Relaxed surfaces of CoSbSe (Pca21)

Miller indices refer to the conventional cell with roughly a = 6.0 Å, b = 6.0 Å, c = 6.0 Å. A slab's termination, or an adsorbate's site, needn't be the most stable one. Unless it was free, the lattice is the bulk crystal's, which may come from another functional.

A (010) slab (8 Co, 8 Sb and 8 Se atoms), relaxed in r2SCAN:
24
Lattice="6.0109 0 0 0 6.0082 0 0 0 24.8224" pbc="T T F"
Se 0.837 0.928 7.215
Se 2.169 3.932 7.215
Co 2.874 0 7.985
Co 0.131 3.004 7.985
Sb 3.771 2.282 8.563
Sb 5.245 5.286 8.563
Sb 0.772 2.175 10.197
Sb 2.234 5.179 10.197
Co 3.063 2.949 10.97
Co 5.953 5.953 10.97
Se 3.761 0.714 11.667
Se 5.255 3.718 11.667
Se 0.756 0.714 13.156
Se 2.249 3.718 13.156
Co 0.058 2.949 13.853
Co 2.948 5.953 13.853
Sb 3.777 2.175 14.625
Sb 5.239 5.179 14.625
Sb 0.766 2.282 16.26
Sb 2.24 5.286 16.26
Co 5.88 0 16.837
Co 3.136 3.004 16.837
Se 3.842 0.928 17.607
Se 5.174 3.932 17.607

A (100) slab (8 Co, 8 Sb and 8 Se atoms), relaxed in r2SCAN:
24
Lattice="6.0055 0 0 0 6.0082 0 0 0 24.8122" pbc="T T F"
Sb 0.578 0.856 7.191
Se 3.614 2.139 7.23
Co 4.406 0.051 8.035
Co 1.615 2.935 8.125
Se 2.249 5.231 8.538
Sb 5.244 3.745 8.588
Sb 5.332 0.773 10.165
Se 2.326 2.234 10.192
Co 4.474 3.012 10.942
Co 1.619 6.005 10.851
Se 3.784 5.238 11.647
Sb 0.792 3.758 11.658
Sb 0.792 0.754 13.154
Se 3.784 2.234 13.165
Co 4.474 0.008 13.871
Co 1.619 3.001 13.961
Sb 5.332 3.777 14.647
Se 2.326 5.238 14.62
Sb 5.244 0.741 16.224
Se 2.249 2.226 16.274
Co 1.615 5.939 16.687
Co 4.406 3.055 16.777
Sb 0.578 3.86 17.621
Se 3.614 5.143 17.582
